Relaxed surfaces of PtCo4Ga5 (R-3m)

Miller indices refer to the conventional cell with roughly a = 4.1 Å, c = 25.2 Å. A slab's termination, or an adsorbate's site, needn't be the most stable one. Unless it was free, the lattice is the bulk crystal's, which may come from another functional.

A (0001) slab (16 Co, 20 Ga and 4 Pt atoms), relaxed in r2SCAN:
40
Lattice="4.1512 0 0 0 7.067 0 0 0 31.1878" pbc="T T F"
Pt 2.076 3.6 7.439
Ga 0 2.243 7.891
Ga 2.076 6.039 7.962
Co 2.076 1.219 8.891
Co 0 4.701 8.851
Ga 0 0.062 9.612
Ga 2.076 3.596 9.855
Co 0 2.407 10.548
Co 2.076 6.013 10.492
Ga 0 4.831 11.333
Ga 2.076 1.276 11.35
Co 0 0.128 12.17
Co 2.076 3.669 12.231
Ga 0 2.499 12.945
Ga 2.076 6.044 12.927
Co 2.076 1.364 13.866
Co 0 4.891 13.858
Ga 0 0.184 14.597
Ga 2.076 3.725 14.639
Pt 0 2.547 15.597
Pt 2.076 6.106 15.591
Ga 0 4.928 16.549
Ga 2.076 1.402 16.591
Co 0 0.222 17.321
Co 2.076 3.762 17.33
Ga 2.076 6.154 18.243
Ga 0 2.609 18.261
Co 2.076 1.458 19.018
Co 0 4.984 18.957
Ga 0 0.31 19.838
Ga 2.076 3.822 19.855
Co 2.076 6.246 20.64
Co 0 2.64 20.696
Ga 0 5.056 21.333
Ga 2.076 1.523 21.576
Co 0 0.367 22.297
Co 2.076 3.952 22.337
Ga 0 2.613 23.226
Ga 2.076 6.41 23.297
Pt 0 5.053 23.749

A (0001) slab (16 Co, 20 Ga and 4 Pt atoms), relaxed in r2SCAN with the first 16 atoms held:
40
Lattice="4.1512 0 0 0 7.067 0 0 0 30.2091" pbc="T T F"
Co 0 0.127 12.186
Co 2.076 3.661 12.186
Ga 0 2.504 12.941
Ga 2.076 6.037 12.941
Co 2.076 1.361 13.867
Co 0 4.894 13.867
Ga 0 0.187 14.615
Ga 2.076 3.72 14.615
Pt 0 2.56 15.594
Pt 2.076 6.093 15.594
Ga 2.076 1.399 16.572
Ga 0 4.933 16.572
Co 0 0.225 17.321
Co 2.076 3.759 17.321
Ga 0 2.616 18.247
Ga 2.076 6.149 18.247
Pt 0 0.023 7.307
Pt 2.076 3.557 7.307
Ga 0 2.397 7.913
Ga 2.076 5.93 7.913
Co 2.076 1.213 8.847
Co 0 4.746 8.847
Ga 0 0.066 9.779
Ga 2.076 3.6 9.779
Co 0 2.431 10.516
Co 2.076 5.965 10.516
Ga 2.076 1.281 11.329
Ga 0 4.815 11.329
Co 2.076 1.458 19.015
Co 0 4.991 19.015
Ga 0 0.303 19.819
Ga 2.076 3.836 19.819
Co 0 2.695 20.629
Co 2.076 6.228 20.629
Ga 2.076 1.518 21.58
Ga 0 5.052 21.58
Co 0 0.354 22.207
Co 2.076 3.887 22.207
Ga 0 2.701 23.092
Ga 2.076 6.234 23.092

A (10-17) slab (24 Co, 30 Ga and 6 Pt atoms, net moment 0.4 μB), relaxed in r2SCAN with the first 25 atoms held:
60
Lattice="4.1512 0 0 -2.0756 11.689 0 0 0 29.3453" pbc="T T F"
Co 0 3.324 11.463
Ga 2.076 4.783 11.656
Co 0 6.126 11.977
Ga 2.076 7.524 12.239
Co 0 8.923 12.502
Ga 2.076 10.266 12.823
Co 2.076 0.036 13.015
Ga 0 1.387 13.352
Pt 2.076 2.895 13.522
Ga 0 4.404 13.691
Co 2.076 5.755 14.028
Ga 0 7.213 14.22
Co 2.076 8.557 14.541
Ga 0 9.955 14.804
Co 2.076 11.353 15.066
Ga 2.076 1.008 15.388
Co 0 2.467 15.58
Ga 2.076 3.817 15.917
Pt 0 5.326 16.086
Ga 2.076 6.835 16.255
Co 0 8.185 16.593
Ga 2.076 9.644 16.785
Co 0 10.988 17.106
Ga 0 0.697 17.369
Co 2.076 2.095 17.631
Ga 2.076 2.716 7.231
Co 0 4.18 7.483
Ga 2.076 5.526 7.618
Co 0 6.873 8.022
Ga 2.076 8.239 8.069
Ga 2.076 11.246 8.304
Pt 0 9.735 8.394
Co 2.076 0.838 8.932
Ga 0 2.284 8.986
Co 2.076 3.702 9.492
Ga 0 5.096 9.713
Co 2.076 6.507 9.995
Ga 0 7.86 10.242
Co 2.076 9.277 10.486
Ga 0 10.648 10.746
Pt 0 0.449 10.94
Ga 2.076 1.949 11.123
Ga 0 3.474 17.973
Co 2.076 4.926 18.133
Ga 0 6.245 18.554
Pt 2.076 7.761 18.643
Ga 0 9.255 18.856
Co 2.076 10.64 19.114
Ga 2.076 0.366 19.347
Co 0 1.724 19.613
Ga 2.076 3.105 19.798
Co 0 4.535 20.33
Ga 2.076 5.994 20.694
Co 0 7.441 20.7
Pt 0 10.239 21.19
Ga 2.076 8.767 21.255
Ga 0 0.011 21.568
Co 2.076 1.362 21.566
Ga 0 2.626 22.031
Co 2.076 3.931 22.006

A (11-23) slab (24 Co, 30 Ga and 6 Pt atoms, net moment 1.1 μB), relaxed in r2SCAN with the first 22 atoms held:
60
Lattice="7.067 0 0 -0.9739 8.7341 0 0 0 26.0843" pbc="T T F"
Ga 0.187 6.304 10.91
Pt 2.56 7.254 11.142
Ga 4.933 8.205 11.375
Co 1.199 0.198 11.553
Ga 3.59 1.098 11.773
Co 5.966 1.83 11.952
Ga 1.28 2.641 12.15
Co 3.661 3.451 12.349
Ga 6.037 4.184 12.528
Co 1.361 5.084 12.748
Ga 3.72 5.81 12.926
Pt 6.093 6.761 13.158
Ga 1.399 7.712 13.391
Co 3.759 8.438 13.569
Ga 0.056 0.604 13.789
Co 2.432 1.337 13.968
Ga 4.813 2.147 14.167
Co 0.127 2.958 14.365
Ga 2.504 3.691 14.544
Co 4.894 4.59 14.764
Ga 0.187 5.317 14.942
Pt 2.56 6.268 15.175
Ga 6.002 0.564 7.324
Pt 2.629 8.506 7.26
Co 1.28 1.307 7.624
Ga 3.679 2.201 7.634
Co 6.024 2.895 8.019
Ga 1.292 3.709 8.088
Co 3.649 4.425 8.389
Ga 6.032 5.236 8.449
Co 1.36 6.098 8.735
Ga 3.725 6.796 8.699
Pt 6.072 7.719 9.065
Ga 1.354 8.65 9.346
Co 4.752 0.711 9.599
Ga 0.063 1.592 9.785
Co 2.437 2.3 9.991
Ga 4.822 3.156 10.154
Co 0.135 3.945 10.406
Ga 2.491 4.689 10.517
Co 4.87 5.61 10.74
Ga 4.949 7.17 15.429
Co 0.234 7.889 15.565
Ga 3.591 0.104 15.799
Co 5.953 0.821 15.921
Ga 1.276 1.61 16.154
Co 3.653 2.527 16.365
Ga 6.056 3.188 16.463
Co 1.343 4.116 16.751
Ga 3.624 4.941 17.22
Pt 6.067 5.735 17.307
Co 3.743 7.415 17.527
Ga 1.416 6.605 17.624
Co 2.412 0.282 17.916
Ga -0.91 8.219 17.892
Ga 4.805 0.941 18.293
Co 0.089 1.842 18.272
Co 4.799 3.286 18.531
Ga 2.385 2.641 18.557
Ga 0.011 4.094 18.931

A (10-14) slab (32 Co, 40 Ga and 8 Pt atoms), relaxed in r2SCAN:
80
Lattice="8.1961 0 0 4.2026 9.7852 0 0 0 27.1419" pbc="T T F"
Ga 0.228 0.524 7.255
Ga 4.326 0.524 7.255
Co 2.292 1.694 7.906
Co 6.39 1.694 7.906
Ga 4.333 3.017 8.11
Ga 8.431 3.017 8.11
Co 4.412 8.129 8.472
Co 8.51 8.129 8.472
Pt 2.279 4.306 8.903
Pt 6.377 4.306 8.903
Ga 6.457 9.321 8.971
Ga 10.555 9.321 8.971
Ga 4.327 5.824 9.17
Ga 8.425 5.824 9.17
Co 4.303 0.85 9.718
Co 8.401 0.85 9.718
Co 6.39 7.072 10.026
Co 10.488 7.072 10.026
Ga 2.254 2.102 10.267
Ga 6.352 2.102 10.267
Co 4.316 3.485 10.796
Co 8.414 3.485 10.796
Ga 4.341 8.507 10.846
Ga 8.439 8.507 10.846
Ga 2.258 4.789 11.363
Ga 6.356 4.789 11.363
Co 6.394 9.767 11.484
Co 10.492 9.767 11.484
Pt 4.307 6.196 11.943
Pt 8.405 6.196 11.943
Ga 4.25 1.315 12.089
Ga 8.348 1.315 12.089
Co 2.215 2.664 12.644
Co 6.313 2.664 12.644
Ga 6.351 7.624 12.589
Ga 10.449 7.624 12.589
Ga 4.263 3.913 13.268
Ga 8.361 3.913 13.268
Co 4.287 8.89 13.319
Co 8.385 8.89 13.319
Co 6.328 5.329 13.823
Co 10.426 5.329 13.823
Ga 2.149 0.521 13.873
Ga 6.247 0.521 13.873
Co 4.197 1.77 14.498
Co 8.295 1.77 14.498
Ga 4.263 6.596 14.553
Ga 8.361 6.596 14.553
Ga 2.162 3.119 15.053
Ga 6.26 3.119 15.053
Pt 6.308 8.024 15.199
Pt 10.406 8.024 15.199
Co 4.221 4.452 15.658
Co 8.319 4.452 15.658
Ga 4.259 9.43 15.779
Ga 8.357 9.43 15.779
Co 2.096 0.95 16.346
Co 6.194 0.95 16.346
Ga 6.274 5.713 16.296
Ga 10.372 5.713 16.296
Ga 4.158 2.332 16.875
Ga 8.256 2.332 16.875
Co 4.225 7.147 17.115
Co 8.323 7.147 17.115
Co 2.109 3.584 17.424
Co 6.207 3.584 17.424
Ga 6.288 8.396 17.972
Ga 10.386 8.396 17.972
Pt 4.133 0.129 18.239
Pt 8.231 0.129 18.239
Ga 4.158 4.898 18.171
Ga 8.256 4.898 18.171
Co 6.202 6.091 18.669
Co 10.3 6.091 18.669
Ga 2.079 1.418 19.032
Ga 6.177 1.418 19.032
Co 4.12 2.74 19.235
Co 8.218 2.74 19.235
Ga 2.086 3.911 19.887
Ga 6.184 3.911 19.887
